Relaxed structures from a DFT study of Ti on Si's site at the Frank partial of interstitial type in Si (Fd-3m)

They can include metastable forms and reference structures, such as a clean host or a free molecule. Learned potentials proposed many of the starting structures, and made any amorphous part.

The defect in the dipole's cell (Si623Ti), relaxed in r2SCAN:
624
Lattice="20.0514 -20.3168 -0.0005 20.2121 20.3168 -0.0013 0 0 15.3992" pbc="T T T"
Si 25.358 -12.395 0.02
Si 18.645 -9.763 0.016
Si 14.131 -9.144 0
Si 20.892 -9.019 0.039
Si 14.139 -6.758 0.04
Si 25.558 6.801 0.035
Si 18.798 9.021 0.039
Si 25.578 9.192 0
Si 21.046 9.772 0.017
Si 14.335 12.401 0.022
Si 25.371 -10.053 0.059
Si 27.656 -9.526 0.105
Si 27.652 -7.145 0.122
Si 20.911 -6.672 0.08
Si 29.918 -6.569 0.135
Si 23.187 -5.994 0.102
Si 16.372 -5.892 0.066
Si 23.222 -3.626 0.143
Si 16.383 -3.514 0.118
Si 11.798 -2.81 0.119
Si 18.66 -2.737 0.13
Si 21.032 2.749 0.13
Ti 28.051 2.731 0.148
Si 23.308 3.531 0.119
Si 16.45 3.604 0.141
Si 23.328 5.913 0.066
Si 16.495 5.98 0.101
Si 9.777 6.56 0.133
Si 18.774 6.67 0.08
Si 12.042 7.141 0.121
Si 12.039 9.522 0.104
Si 14.322 10.057 0.06
Si 29.933 -4.178 0.182
Si 25.499 -2.936 0.173
Si 18.71 -0.365 0.194
Si 20.985 0.377 0.196
Si 14.164 2.894 0.168
Si 9.758 4.164 0.177
Si 25.496 -0.539 0.299
Si 14.173 0.474 0.281
Si 11.913 -0.294 0.425
Si 27.768 0.119 0.507
Si 8.298 -1.337 1.471
Si 31.338 1.363 1.464
Si 6.01 -1.134 1.595
Si 33.639 1.159 1.59
Si 19.742 -19.146 1.748
Si 35.832 -1.936 1.735
Si 33.719 -1.105 1.653
Si 5.951 1.127 1.653
Si 3.841 1.956 1.736
Si 37.807 1.98 1.729
Si 22.084 18.351 1.73
Si 19.937 19.16 1.747
Si 17.563 -15.995 1.832
Si 6.384 -4.763 1.839
Si 8.502 -3.631 1.838
Si 31.172 3.679 1.802
Si 33.309 4.788 1.831
Si 22.128 16.009 1.833
Si 24.118 -16.062 1.867
Si 19.757 -15.205 1.851
Si 26.442 -13.253 1.944
Si 13.085 -13.2 1.862
Si 19.754 -12.874 1.895
Si 15.269 -12.229 1.885
Si 21.988 -12.148 1.918
Si 15.274 -9.871 1.923
Si 10.812 -9.563 1.888
Si 17.502 -9.019 1.946
Si 10.855 -7.187 1.886
Si 33.326 -4.731 1.898
Si 35.619 -4.239 1.868
Si 6.362 4.739 1.897
Si 28.851 7.23 1.877
Si 22.194 9.032 1.945
Si 28.887 9.607 1.888
Si 24.421 9.895 1.923
Si 17.704 12.156 1.919
Si 24.429 12.252 1.885
Si 19.938 12.885 1.896
Si 26.612 13.229 1.864
Si 13.25 13.259 1.946
Si 19.934 15.216 1.852
Si 28.74 -10.444 2.033
Si 22.007 -9.814 1.961
Si 24.282 -9.191 1.987
Si 31.001 -7.501 2.045
Si 24.301 -6.831 2.025
Si 17.516 -6.657 1.989
Si 12.978 -6.027 1.97
Si 19.777 -5.886 2.009
Si 12.966 -3.591 2.035
Si 19.915 5.893 2.008
Si 26.725 6.066 1.956
Si 13.108 6.207 2.049
Si 22.178 6.67 1.987
Si 15.388 6.827 2.023
Si 8.695 7.495 2.043
Si 15.409 9.191 1.987
Si 17.684 9.82 1.961
Si 10.956 10.438 2.034
Si 26.581 -6.219 2.053
Si 26.613 -3.818 2.091
Si 19.807 -3.522 2.052
Si 22.094 -2.796 2.071
Si 15.226 -2.735 2.05
Si 22.116 -0.417 2.13
Si 17.569 0.422 2.127
Si 24.433 2.731 2.059
Si 17.593 2.798 2.07
Si 10.792 3.156 2.136
Si 19.88 3.529 2.052
Si 26.665 3.625 2.06
Si 13.07 3.8 2.084
Si 28.903 -3.222 2.17
Si 15.303 -0.34 2.178
Si 24.384 0.331 2.182
Si 10.876 0.719 2.425
Si 28.816 -0.825 2.474
Si 8.825 -0.067 3.333
Si 30.848 0.072 3.33
Si 5.033 -1.924 3.542
Si 34.634 1.943 3.535
Si 32.529 -1.585 3.577
Si 2.877 -1.157 3.645
Si 36.792 1.173 3.639
Si 7.152 1.597 3.573
Si 20.755 -18.343 3.677
Si 36.836 -1.141 3.659
Si 2.842 1.156 3.661
Si 34.511 4.234 3.746
Si 18.923 18.356 3.675
Si 20.833 -16.001 3.772
Si 23.049 -15.264 3.795
Si 16.469 -15.227 3.762
Si 23.079 -12.951 3.84
Si 16.433 -12.905 3.805
Si 18.645 -12.099 3.824
Si 11.955 -10.228 3.813
Si 9.706 -6.535 3.801
Si 5.179 -4.213 3.754
Si 9.725 -4.146 3.787
Si 32.244 -3.874 3.821
Si 7.446 3.881 3.818
Si 29.961 4.172 3.768
Si 29.989 6.564 3.794
Si 32.125 7.725 3.789
Si 25.58 9.188 3.85
Si 27.739 10.259 3.814
Si 21.049 12.112 3.825
Si 27.783 12.622 3.794
Si 23.261 12.923 3.806
Si 16.613 12.961 3.84
Si 23.224 15.245 3.764
Si 16.64 15.276 3.795
Si 18.856 16.014 3.772
Si 25.358 -12.396 3.871
Si 25.372 -10.054 3.91
Si 18.649 -9.759 3.867
Si 14.116 -9.163 3.851
Si 20.897 -9.012 3.889
Si 14.132 -6.771 3.891
Si 20.92 -6.662 3.93
Si 16.366 -5.899 3.917
Si 23.332 5.909 3.912
Si 18.774 6.67 3.93
Si 25.568 6.794 3.886
Si 18.798 9.021 3.889
Si 21.046 9.771 3.867
Si 14.322 10.056 3.91
Si 14.335 12.4 3.872
Si 27.656 -9.527 3.956
Si 27.653 -7.147 3.975
Si 29.923 -6.585 3.996
Si 23.198 -5.976 3.952
Si 23.239 -3.6 3.994
Si 16.379 -3.519 3.969
Si 25.526 -2.896 4.023
Si 11.798 -2.81 3.97
Si 18.656 -2.74 3.981
Si 18.705 -0.368 4.046
Si 20.979 0.374 4.048
Si 21.023 2.746 3.985
Si 27.899 2.81 3.957
Si 14.164 2.894 4.019
Si 23.298 3.525 3.978
Si 16.45 3.604 3.992
Si 9.758 4.164 4.027
Si 16.495 5.98 3.951
Si 9.778 6.56 3.983
Si 12.042 7.141 3.971
Si 12.039 9.521 3.956
Si 29.941 -4.2 4.053
Si 25.515 -0.474 4.136
Si 14.173 0.473 4.131
Si 11.912 -0.294 4.275
Si 27.781 0.277 4.281
Si 8.297 -1.336 5.321
Si 31.378 1.347 5.318
Si 6.01 -1.133 5.445
Si 33.667 1.15 5.443
Si 33.732 -1.112 5.504
Si 5.951 1.127 5.503
Si 19.738 -19.146 5.595
Si 35.841 -1.944 5.587
Si 3.841 1.956 5.587
Si 37.802 1.98 5.575
Si 22.083 18.352 5.578
Si 19.935 19.16 5.596
Si 24.121 -16.062 5.716
Si 17.562 -15.995 5.68
Si 19.757 -15.204 5.7
Si 13.081 -13.206 5.711
Si 19.756 -12.873 5.745
Si 15.264 -12.231 5.733
Si 10.808 -9.571 5.737
Si 10.854 -7.192 5.735
Si 6.383 -4.763 5.689
Si 33.329 -4.731 5.748
Si 35.624 -4.245 5.719
Si 8.501 -3.631 5.688
Si 31.184 3.649 5.67
Si 6.364 4.739 5.746
Si 33.304 4.784 5.678
Si 28.841 7.215 5.73
Si 28.886 9.595 5.735
Si 24.429 12.249 5.735
Si 19.937 12.885 5.746
Si 26.611 13.229 5.713
Si 19.933 15.216 5.702
Si 22.126 16.011 5.682
Si 26.443 -13.253 5.794
Si 21.99 -12.145 5.768
Si 15.273 -9.873 5.772
Si 22.011 -9.81 5.811
Si 24.286 -9.185 5.837
Si 17.501 -9.018 5.795
Si 17.517 -6.657 5.838
Si 12.976 -6.03 5.819
Si 26.723 6.042 5.811
Si 22.182 6.667 5.836
Si 22.195 9.03 5.795
Si 15.409 9.191 5.837
Si 17.684 9.82 5.811
Si 24.422 9.891 5.773
Si 17.703 12.156 5.768
Si 13.252 13.259 5.797
Si 28.741 -10.444 5.884
Si 31.004 -7.507 5.903
Si 24.306 -6.822 5.874
Si 26.587 -6.206 5.901
Si 19.779 -5.883 5.858
Si 26.622 -3.798 5.939
Si 12.965 -3.594 5.885
Si 19.81 -3.52 5.901
Si 22.098 -2.79 5.921
Si 15.225 -2.736 5.901
Si 24.468 2.743 5.902
Si 17.591 2.798 5.922
Si 19.878 3.529 5.906
Si 26.73 3.599 5.881
Si 13.07 3.8 5.934
Si 19.917 5.893 5.857
Si 13.109 6.206 5.899
Si 15.388 6.827 5.873
Si 8.695 7.494 5.893
Si 10.958 10.434 5.888
Si 28.9 -3.16 5.995
Si 22.122 -0.414 5.979
Si 15.301 -0.341 6.029
Si 24.389 0.346 6.033
Si 17.567 0.421 5.978
Si 10.792 3.156 5.986
Si 28.812 -0.719 6.287
Si 10.876 0.719 6.275
Si 8.824 -0.067 7.183
Si 30.861 0.081 7.187
Si 5.031 -1.922 7.391
Si 32.533 -1.584 7.425
Si 7.151 1.597 7.423
Si 34.646 1.941 7.391
Si 20.752 -18.343 7.525
Si 2.876 -1.157 7.494
Si 36.839 -1.142 7.511
Si 2.839 1.156 7.51
Si 36.801 1.172 7.492
Si 18.925 18.355 7.527
Si 20.837 -16.001 7.618
Si 23.053 -15.263 7.643
Si 16.467 -15.227 7.609
Si 9.705 -6.537 7.649
Si 5.178 -4.211 7.603
Si 9.725 -4.147 7.636
Si 29.968 4.168 7.625
Si 34.51 4.232 7.593
Si 29.989 6.56 7.645
Si 32.124 7.723 7.638
Si 27.783 12.618 7.641
Si 23.222 15.246 7.612
Si 16.642 15.273 7.647
Si 18.858 16.013 7.623
Si 16.433 -12.905 7.653
Si 23.081 -12.95 7.689
Si 25.36 -12.393 7.72
Si 18.645 -12.099 7.672
Si 11.955 -10.23 7.662
Si 18.65 -9.758 7.716
Si 14.116 -9.163 7.7
Si 20.898 -9.01 7.738
Si 14.133 -6.771 7.74
Si 32.246 -3.871 7.67
Si 7.445 3.881 7.669
Si 25.567 6.784 7.736
Si 18.797 9.021 7.739
Si 25.581 9.179 7.698
Si 21.046 9.77 7.716
Si 27.74 10.253 7.661
Si 21.049 12.112 7.674
Si 14.336 12.4 7.722
Si 23.259 12.925 7.653
Si 16.614 12.959 7.692
Si 25.374 -10.05 7.759
Si 27.658 -9.522 7.804
Si 27.654 -7.14 7.822
Si 20.922 -6.659 7.779
Si 29.919 -6.56 7.837
Si 23.201 -5.972 7.802
Si 16.367 -5.899 7.766
Si 23.243 -3.596 7.843
Si 16.38 -3.519 7.818
Si 11.797 -2.811 7.819
Si 18.658 -2.739 7.83
Si 21.038 2.749 7.832
Si 27.899 2.823 7.822
Si 23.318 3.529 7.823
Si 16.449 3.604 7.843
Si 23.331 5.91 7.766
Si 16.496 5.98 7.801
Si 9.778 6.559 7.833
Si 18.775 6.67 7.779
Si 12.043 7.138 7.822
Si 12.04 9.518 7.807
Si 14.322 10.056 7.76
Si 29.935 -4.161 7.886
Si 25.529 -2.888 7.872
Si 18.708 -0.366 7.894
Si 20.984 0.376 7.896
Si 14.163 2.894 7.869
Si 9.758 4.163 7.877
Si 25.518 -0.465 7.987
Si 14.172 0.473 7.981
Si 11.912 -0.295 8.125
Si 27.777 0.303 8.136
Si 8.297 -1.336 9.169
Si 31.384 1.357 9.173
Si 6.009 -1.134 9.294
Si 33.672 1.151 9.296
Si 19.741 -19.147 9.447
Si 35.839 -1.944 9.437
Si 33.73 -1.111 9.357
Si 5.949 1.127 9.352
Si 3.839 1.956 9.436
Si 37.807 1.98 9.429
Si 22.084 18.351 9.43
Si 19.936 19.159 9.448
Si 17.573 -15.994 9.522
Si 19.765 -15.202 9.545
Si 6.382 -4.761 9.536
Si 8.501 -3.63 9.536
Si 31.191 3.657 9.527
Si 33.312 4.788 9.528
Si 22.128 16.01 9.533
Si 24.118 -16.062 9.567
Si 26.443 -13.253 9.644
Si 13.085 -13.203 9.559
Si 19.758 -12.871 9.592
Si 15.268 -12.228 9.581
Si 21.992 -12.144 9.616
Si 15.274 -9.871 9.621
Si 10.809 -9.569 9.586
Si 17.503 -9.017 9.644
Si 10.855 -7.191 9.583
Si 33.328 -4.729 9.598
Si 35.623 -4.245 9.568
Si 6.362 4.739 9.597
Si 28.843 7.218 9.58
Si 22.194 9.031 9.644
Si 28.887 9.598 9.584
Si 24.419 9.897 9.615
Si 17.704 12.155 9.619
Si 24.428 12.253 9.58
Si 19.938 12.884 9.596
Si 26.61 13.231 9.559
Si 13.251 13.26 9.646
Si 19.934 15.216 9.552
Si 28.741 -10.443 9.732
Si 22.012 -9.809 9.659
Si 24.287 -9.183 9.686
Si 31.001 -7.499 9.743
Si 24.308 -6.82 9.723
Si 17.518 -6.655 9.687
Si 12.976 -6.029 9.668
Si 19.78 -5.882 9.707
Si 12.965 -3.593 9.733
Si 15.226 -2.736 9.75
Si 26.736 3.608 9.743
Si 19.917 5.893 9.708
Si 26.724 6.049 9.668
Si 13.109 6.205 9.749
Si 22.181 6.668 9.688
Si 15.388 6.827 9.723
Si 8.695 7.495 9.742
Si 15.41 9.191 9.687
Si 17.684 9.82 9.661
Si 10.956 10.44 9.732
Si 26.588 -6.203 9.75
Si 26.623 -3.794 9.788
Si 19.812 -3.518 9.751
Si 28.901 -3.15 9.845
Si 22.1 -2.789 9.771
Si 22.124 -0.412 9.829
Si 17.57 0.422 9.827
Si 24.474 2.746 9.758
Si 17.595 2.798 9.769
Si 10.791 3.156 9.836
Si 19.883 3.529 9.751
Si 13.07 3.799 9.785
Si 15.303 -0.34 9.878
Si 24.39 0.349 9.885
Si 28.81 -0.708 10.142
Si 10.876 0.719 10.125
Si 8.824 -0.067 11.032
Si 30.859 0.093 11.041
Si 5.032 -1.924 11.242
Si 34.646 1.942 11.245
Si 32.526 -1.58 11.276
Si 2.877 -1.157 11.345
Si 36.8 1.171 11.344
Si 7.151 1.597 11.272
Si 20.753 -18.343 11.377
Si 36.837 -1.142 11.362
Si 2.84 1.155 11.361
Si 34.54 4.237 11.428
Si 18.924 18.355 11.378
Si 20.832 -16.001 11.47
Si 23.048 -15.264 11.494
Si 16.489 -15.223 11.451
Si 23.079 -12.951 11.539
Si 16.44 -12.902 11.499
Si 18.65 -12.096 11.521
Si 11.958 -10.224 11.511
Si 14.119 -9.16 11.548
Si 9.706 -6.532 11.497
Si 5.179 -4.213 11.453
Si 9.725 -4.144 11.484
Si 32.244 -3.87 11.52
Si 7.445 3.881 11.518
Si 29.98 4.178 11.481
Si 29.995 6.57 11.495
Si 32.129 7.73 11.486
Si 25.576 9.199 11.542
Si 27.737 10.266 11.504
Si 21.05 12.112 11.524
Si 27.782 12.627 11.487
Si 23.261 12.923 11.504
Si 16.613 12.96 11.541
Si 23.224 15.244 11.463
Si 16.641 15.274 11.497
Si 18.857 16.012 11.473
Si 25.358 -12.395 11.569
Si 25.372 -10.052 11.608
Si 18.652 -9.756 11.564
Si 20.899 -9.01 11.587
Si 14.134 -6.769 11.589
Si 20.922 -6.659 11.629
Si 16.368 -5.897 11.615
Si 23.333 5.912 11.618
Si 18.774 6.67 11.629
Si 25.56 6.812 11.578
Si 18.798 9.021 11.589
Si 21.046 9.771 11.566
Si 14.322 10.057 11.61
Si 14.335 12.401 11.572
Si 27.657 -9.524 11.653
Si 27.653 -7.144 11.67
Si 29.918 -6.568 11.681
Si 23.201 -5.973 11.651
Si 29.935 -4.175 11.726
Si 23.242 -3.597 11.693
Si 16.381 -3.517 11.667
Si 25.529 -2.891 11.723
Si 11.798 -2.809 11.668
Si 18.658 -2.738 11.679
Si 18.711 -0.366 11.745
Si 20.987 0.376 11.748
Si 21.036 2.749 11.681
Si 27.905 2.834 11.692
Si 14.165 2.894 11.718
Si 23.316 3.528 11.675
Si 16.451 3.604 11.691
Si 9.757 4.164 11.726
Si 16.495 5.98 11.651
Si 9.777 6.56 11.682
Si 12.042 7.141 11.67
Si 12.038 9.522 11.654
Si 25.515 -0.468 11.838
Si 14.173 0.473 11.83
Si 11.913 -0.294 11.974
Si 27.771 0.298 11.999
Si 8.297 -1.337 13.02
Si 31.374 1.37 13.031
Si 6.01 -1.134 13.145
Si 33.664 1.153 13.149
Si 33.724 -1.109 13.207
Si 5.951 1.127 13.202
Si 19.74 -19.146 13.298
Si 35.835 -1.942 13.288
Si 3.841 1.956 13.286
Si 37.804 1.98 13.28
Si 22.084 18.351 13.279
Si 19.937 19.159 13.297
Si 24.118 -16.062 13.417
Si 17.563 -15.994 13.38
Si 19.757 -15.204 13.4
Si 13.098 -13.191 13.402
Si 19.755 -12.873 13.444
Si 15.277 -12.223 13.428
Si 10.812 -9.558 13.433
Si 10.855 -7.183 13.432
Si 6.384 -4.763 13.388
Si 33.327 -4.73 13.448
Si 35.621 -4.243 13.418
Si 8.502 -3.631 13.387
Si 31.251 3.687 13.357
Si 6.362 4.739 13.446
Si 33.356 4.801 13.357
Si 28.848 7.248 13.423
Si 28.886 9.619 13.427
Si 24.429 12.252 13.433
Si 19.938 12.885 13.446
Si 26.612 13.228 13.412
Si 19.934 15.216 13.402
Si 22.128 16.009 13.383
Si 26.442 -13.253 13.494
Si 21.989 -12.147 13.467
Si 15.279 -9.866 13.469
Si 22.008 -9.813 13.51
Si 24.284 -9.188 13.535
Si 17.505 -9.015 13.493
Si 17.519 -6.654 13.536
Si 12.978 -6.025 13.517
Si 26.719 6.098 13.506
Si 22.178 6.67 13.537
Si 22.195 9.033 13.495
Si 15.409 9.191 13.536
Si 17.684 9.82 13.511
Si 24.421 9.895 13.47
Si 17.704 12.156 13.469
Si 13.25 13.26 13.496
Si 28.74 -10.443 13.582
Si 31 -7.499 13.593
Si 24.303 -6.827 13.572
Si 26.584 -6.213 13.599
Si 19.78 -5.882 13.557
Si 26.619 -3.809 13.636
Si 12.966 -3.59 13.583
Si 19.811 -3.518 13.6
Si 22.099 -2.792 13.621
Si 15.227 -2.734 13.599
Si 24.475 2.746 13.61
Si 17.594 2.798 13.618
Si 19.881 3.529 13.6
Si 26.717 3.68 13.583
Si 13.07 3.8 13.633
Si 19.916 5.894 13.557
Si 13.108 6.207 13.598
Si 15.388 6.827 13.572
Si 8.694 7.495 13.592
Si 10.955 10.44 13.582
Si 28.903 -3.179 13.681
Si 22.13 -0.412 13.681
Si 15.303 -0.34 13.727
Si 24.402 0.341 13.746
Si 17.569 0.422 13.676
Si 10.792 3.156 13.686
Si 28.793 -0.757 13.995
Si 10.876 0.719 13.974
Si 8.825 -0.067 14.882
Si 30.831 0.078 14.876
Si 5.033 -1.924 15.092
Si 32.52 -1.583 15.126
Si 7.152 1.597 15.122
Si 34.641 1.944 15.095
Si 20.755 -18.343 15.226
Si 2.878 -1.157 15.194
Si 36.837 -1.14 15.21
Si 2.841 1.155 15.21
Si 36.797 1.173 15.195
Si 18.924 18.356 15.227
Si 20.832 -16.001 15.321
Si 23.049 -15.264 15.344
Si 16.471 -15.227 15.312
Si 9.707 -6.535 15.349
Si 5.18 -4.213 15.304
Si 9.726 -4.146 15.336
Si 34.514 4.236 15.296
Si 30.055 4.345 15.263
Si 30.043 6.674 15.335
Si 32.167 7.78 15.333
Si 27.783 12.622 15.342
Si 23.224 15.245 15.313
Si 16.64 15.276 15.347
Si 18.857 16.013 15.323
Si 23.078 -12.951 15.389
Si 16.432 -12.906 15.353
Si 18.643 -12.102 15.373
Si 11.974 -10.19 15.36
Si 32.242 -3.873 15.37
Si 7.445 3.881 15.368
Si 27.74 10.258 15.361
Si 21.05 12.113 15.374
Si 23.261 12.923 15.355
Si 16.613 12.961 15.391
